Relaxed structures: Fm-3m NaBr(100) on F-43m CdTe(100)

5 cells of NaBr(100) on 4 of CdTe(100), with [031] along [01-1]; the film is strained by −0.9% and −0.9% in the plane and +0.6% along its normal. The learned potential PET-MAD placed the film on the substrate, for up to three pairs of terminations. DFT then relaxed up to 6 Å on each side of the interface, with the rest of the substrate held and the rest of the film rigid, and the same atoms of each slab alone.

The interface (35 Br, 28 Cd, 35 Na and 28 Te atoms), relaxed in r2SCAN+rVV10:
126
Lattice="0 9.2304 0 -9.2304 0 0 0 0 56" pbc="T T F"
Cd -6.926 2.304 7.506
Te -4.296 2.308 7.538
Te -0.323 2.311 7.542
Te -8.912 6.923 7.538
Te -4.938 6.926 7.542
Cd -2.311 6.919 7.506
Cd -4.615 0.003 9.222
Cd 0 0.001 9.218
Cd -4.615 4.616 9.218
Cd 0 4.618 9.222
Te -6.925 0.015 10.868
Te -6.922 4.602 10.868
Te -2.309 4.63 10.868
Te -2.307 9.217 10.868
Cd -6.923 2.308 12.493
Cd -2.308 2.308 12.493
Cd -6.923 6.923 12.493
Cd -2.308 6.923 12.493
Te -4.615 2.308 14.125
Te 0 2.308 14.125
Te -4.615 6.923 14.125
Te 0 6.923 14.125
Cd -4.615 0 15.757
Cd 0 0 15.757
Cd -4.615 4.615 15.757
Cd 0 4.615 15.757
Te -6.923 0 17.389
Te -2.308 0 17.389
Te -6.923 4.615 17.389
Te -2.308 4.615 17.389
Cd -6.923 2.308 19.02
Cd -2.308 2.308 19.02
Cd -6.923 6.923 19.02
Cd -2.308 6.923 19.02
Te -4.615 2.308 20.652
Te 0 2.308 20.652
Te -4.615 6.923 20.652
Te 0 6.923 20.652
Cd -4.615 0 22.284
Cd 0 0 22.284
Cd -4.615 4.615 22.284
Cd 0 4.615 22.284
Te -2.325 0.031 23.916
Te -6.938 4.585 23.888
Te -2.296 4.659 23.934
Te -6.908 9.176 23.898
Cd -7.025 2.262 25.49
Cd -6.814 6.864 25.539
Cd -2.442 2.347 25.558
Cd -2.214 6.982 25.587
Te -0.111 1.804 27.138
Te -4.787 2.79 27.194
Te -4.52 6.778 27.249
Te -9.079 7.063 27.243
Cd -4.957 0.16 27.628
Cd -9.055 4.415 27.637
Br -6.562 0.131 30.286
Na -0.203 1 30.408
Na -5.66 2.91 30.533
Br -8.518 3.9 30.541
Na -7.607 6.659 30.602
Br -2.93 1.904 30.667
Na -2.152 4.731 30.793
Br -1.162 7.477 30.797
Na -3.854 8.326 30.814
Br -4.88 5.63 30.856
Br -0.168 1.061 33.547
Na -6.676 0.118 33.617
Na -2.96 1.95 33.593
Br -5.761 2.849 33.585
Na -8.501 3.826 33.601
Br -7.599 6.602 33.623
Br -2.043 4.718 33.685
Na -4.84 5.628 33.685
Na -1.133 7.523 33.653
Br -3.928 8.428 33.691
Br -6.672 0.117 36.59
Na -0.211 1.04 36.59
Br -2.98 1.963 36.59
Na -5.749 2.886 36.59
Br -8.518 3.809 36.59
Na -2.057 4.732 36.59
Br -4.826 5.655 36.59
Na -7.595 6.578 36.59
Br -1.134 7.502 36.59
Na -3.903 8.425 36.59
Na -6.672 0.117 39.552
Br -0.211 1.04 39.552
Na -2.98 1.963 39.552
Br -5.749 2.886 39.552
Na -8.518 3.809 39.552
Br -2.057 4.732 39.552
Na -4.826 5.655 39.552
Br -7.595 6.578 39.552
Na -1.134 7.502 39.552
Br -3.903 8.425 39.552
Br -6.672 0.117 42.514
Na -0.211 1.04 42.514
Br -2.98 1.963 42.514
Na -5.749 2.886 42.514
Br -8.518 3.809 42.514
Na -2.057 4.732 42.514
Br -4.826 5.655 42.514
Na -7.595 6.578 42.514
Br -1.134 7.502 42.514
Na -3.903 8.425 42.514
Na -6.661 0.119 45.494
Br -0.208 1.037 45.458
Na -2.969 1.965 45.494
Br -5.747 2.883 45.458
Na -8.508 3.811 45.494
Br -2.054 4.729 45.458
Na -4.815 5.657 45.494
Br -7.593 6.575 45.458
Na -1.123 7.503 45.494
Br -3.9 8.421 45.458
Na -0.204 1.037 48.365
Na -5.743 2.883 48.365
Na -2.051 4.729 48.365
Na -7.589 6.575 48.365
Na -3.897 8.421 48.365
Br -6.667 0.112 48.502
Br -2.975 1.958 48.502
Br -8.513 3.804 48.502
Br -4.821 5.65 48.502
Br -1.129 7.496 48.502

The strained slab of Fm-3m NaBr(100) alone (35 Br and 35 Na atoms), relaxed in r2SCAN+rVV10:
70
Lattice="0 9.2304 0 -9.2304 0 0 0 0 32" pbc="T T F"
Br -6.68 0.114 7.054
Br -2.989 1.963 7.054
Br -8.525 3.806 7.053
Br -4.834 5.657 7.065
Br -1.144 7.501 7.053
Na -0.219 1.038 7.192
Na -5.756 2.883 7.194
Na -2.066 4.735 7.193
Na -7.604 6.578 7.19
Na -3.908 8.426 7.196
Na -8.529 3.807 10.048
Na -4.839 5.652 10.045
Na -6.683 0.117 10.051
Br -0.224 1.037 10.091
Na -2.99 1.96 10.053
Br -5.761 2.881 10.092
Br -2.068 4.728 10.093
Br -7.609 6.576 10.092
Na -1.145 7.498 10.051
Br -3.915 8.421 10.095
Br -6.689 0.118 13.036
Na -0.228 1.042 13.036
Br -2.997 1.965 13.036
Na -5.766 2.888 13.036
Br -8.535 3.811 13.036
Na -2.074 4.734 13.036
Br -4.843 5.657 13.036
Na -7.612 6.58 13.036
Br -1.151 7.503 13.036
Na -3.92 8.426 13.036
Na -6.689 0.118 15.998
Br -0.228 1.042 15.998
Na -2.997 1.965 15.998
Br -5.766 2.888 15.998
Na -8.535 3.811 15.998
Br -2.074 4.734 15.998
Na -4.843 5.657 15.998
Br -7.612 6.58 15.998
Na -1.151 7.503 15.998
Br -3.92 8.426 15.998
Br -6.689 0.118 18.96
Na -0.228 1.042 18.96
Br -2.997 1.965 18.96
Na -5.766 2.888 18.96
Br -8.535 3.811 18.96
Na -2.074 4.734 18.96
Br -4.843 5.657 18.96
Na -7.612 6.58 18.96
Br -1.151 7.503 18.96
Na -3.92 8.426 18.96
Na -6.678 0.121 21.94
Br -0.225 1.038 21.904
Na -2.986 1.967 21.94
Br -5.763 2.885 21.904
Na -8.524 3.813 21.94
Br -2.071 4.731 21.904
Na -4.832 5.659 21.94
Br -7.609 6.577 21.904
Na -1.14 7.505 21.94
Br -3.917 8.423 21.904
Na -0.221 1.038 24.81
Na -5.76 2.884 24.81
Na -2.067 4.731 24.81
Na -7.606 6.577 24.81
Na -3.913 8.423 24.81
Br -6.684 0.113 24.947
Br -2.992 1.959 24.947
Br -8.53 3.805 24.947
Br -4.838 5.651 24.947
Br -1.146 7.497 24.947

The interface (35 Br, 28 Cd, 35 Na and 28 Te atoms), relaxed in r2SCAN+rVV10:
126
Lattice="0 9.2304 0 -9.2304 0 0 0 0 57.6" pbc="T T F"
Te -0.024 2.299 6.663
Te -4.64 6.915 6.663
Cd -9.229 0.595 8.734
Cd -9.217 4.02 8.724
Cd -4.614 5.21 8.734
Cd -4.602 8.635 8.724
Te -6.919 0.006 10.248
Te -2.304 4.622 10.248
Te -2.306 0.007 10.259
Te -6.921 4.622 10.259
Cd -6.899 2.311 11.903
Cd -2.329 2.32 11.905
Cd -6.945 6.935 11.905
Cd -2.283 6.926 11.903
Te -4.615 2.308 13.525
Te 0 2.308 13.525
Te -4.615 6.923 13.525
Te 0 6.923 13.525
Cd -4.615 0 15.157
Cd 0 0 15.157
Cd -4.615 4.615 15.157
Cd 0 4.615 15.157
Te -6.923 0 16.789
Te -2.308 0 16.789
Te -6.923 4.615 16.789
Te -2.308 4.615 16.789
Cd -6.923 2.308 18.42
Cd -2.308 2.308 18.42
Cd -6.923 6.923 18.42
Cd -2.308 6.923 18.42
Te -4.615 2.308 20.052
Te 0 2.308 20.052
Te -4.615 6.923 20.052
Te 0 6.923 20.052
Cd -4.615 0 21.684
Cd 0 0 21.684
Cd -4.615 4.615 21.684
Cd 0 4.615 21.684
Te -6.923 0 23.316
Te -2.308 0 23.316
Te -6.923 4.615 23.316
Te -2.308 4.615 23.316
Cd -6.904 2.33 24.942
Cd -2.265 2.288 24.932
Cd -6.952 6.909 24.923
Cd -2.323 6.947 24.936
Te -0.014 6.641 26.529
Te -4.646 7.124 26.535
Te -9.204 2.007 26.573
Te -4.579 2.484 26.568
Cd -3.982 4.86 28.025
Cd -5.231 0.237 28.097
Cd -0.629 4.239 28.063
Cd -8.638 8.827 28.122
Te -2.256 4.933 30.066
Te -6.919 9.14 30.143
Br -6.824 4.383 32.989
Br -4.931 0.698 33.135
Na -7.73 1.607 33.133
Br -1.26 2.499 33.107
Na -4.029 3.471 33.156
Na -0.383 5.276 33.22
Br -3.183 6.265 33.241
Na -5.95 7.159 33.169
Br -8.734 8.041 33.156
Na -2.212 8.996 33.286
Na -6.822 4.364 36.029
Na -4.987 0.673 36.094
Br -7.745 1.601 36.079
Na -1.285 2.518 36.078
Br -4.06 3.44 36.093
Br -0.362 5.282 36.115
Na -3.147 6.211 36.138
Br -5.924 7.136 36.102
Na -8.68 8.062 36.104
Br -2.217 8.986 36.159
Br -4.985 0.673 39.065
Na -7.754 1.596 39.065
Br -1.292 2.519 39.065
Na -4.062 3.442 39.065
Br -6.831 4.365 39.065
Na -0.369 5.288 39.065
Br -3.139 6.211 39.065
Na -5.908 7.134 39.065
Br -8.677 8.057 39.065
Na -2.216 8.98 39.065
Na -4.985 0.673 42.027
Br -7.754 1.596 42.027
Na -1.292 2.519 42.027
Br -4.062 3.442 42.027
Na -6.831 4.365 42.027
Br -0.369 5.288 42.027
Na -3.139 6.211 42.027
Br -5.908 7.134 42.027
Na -8.677 8.057 42.027
Br -2.216 8.98 42.027
Br -4.985 0.673 44.989
Na -7.754 1.596 44.989
Br -1.292 2.519 44.989
Na -4.062 3.442 44.989
Br -6.831 4.365 44.989
Na -0.369 5.288 44.989
Br -3.139 6.211 44.989
Na -5.908 7.134 44.989
Br -8.677 8.057 44.989
Na -2.216 8.98 44.989
Br -7.751 1.593 47.933
Br -4.059 3.439 47.933
Br -0.367 5.285 47.933
Br -5.905 7.131 47.933
Br -2.213 8.977 47.933
Na -4.974 0.675 47.969
Na -1.282 2.521 47.969
Na -6.82 4.367 47.969
Na -3.128 6.213 47.969
Na -8.666 8.059 47.969
Na -7.747 1.593 50.84
Na -4.055 3.439 50.84
Na -0.363 5.285 50.84
Na -5.901 7.131 50.84
Na -2.209 8.977 50.84
Br -4.98 0.667 50.976
Br -1.288 2.513 50.976
Br -6.826 4.359 50.976
Br -3.134 6.205 50.976
Br -8.672 8.051 50.976
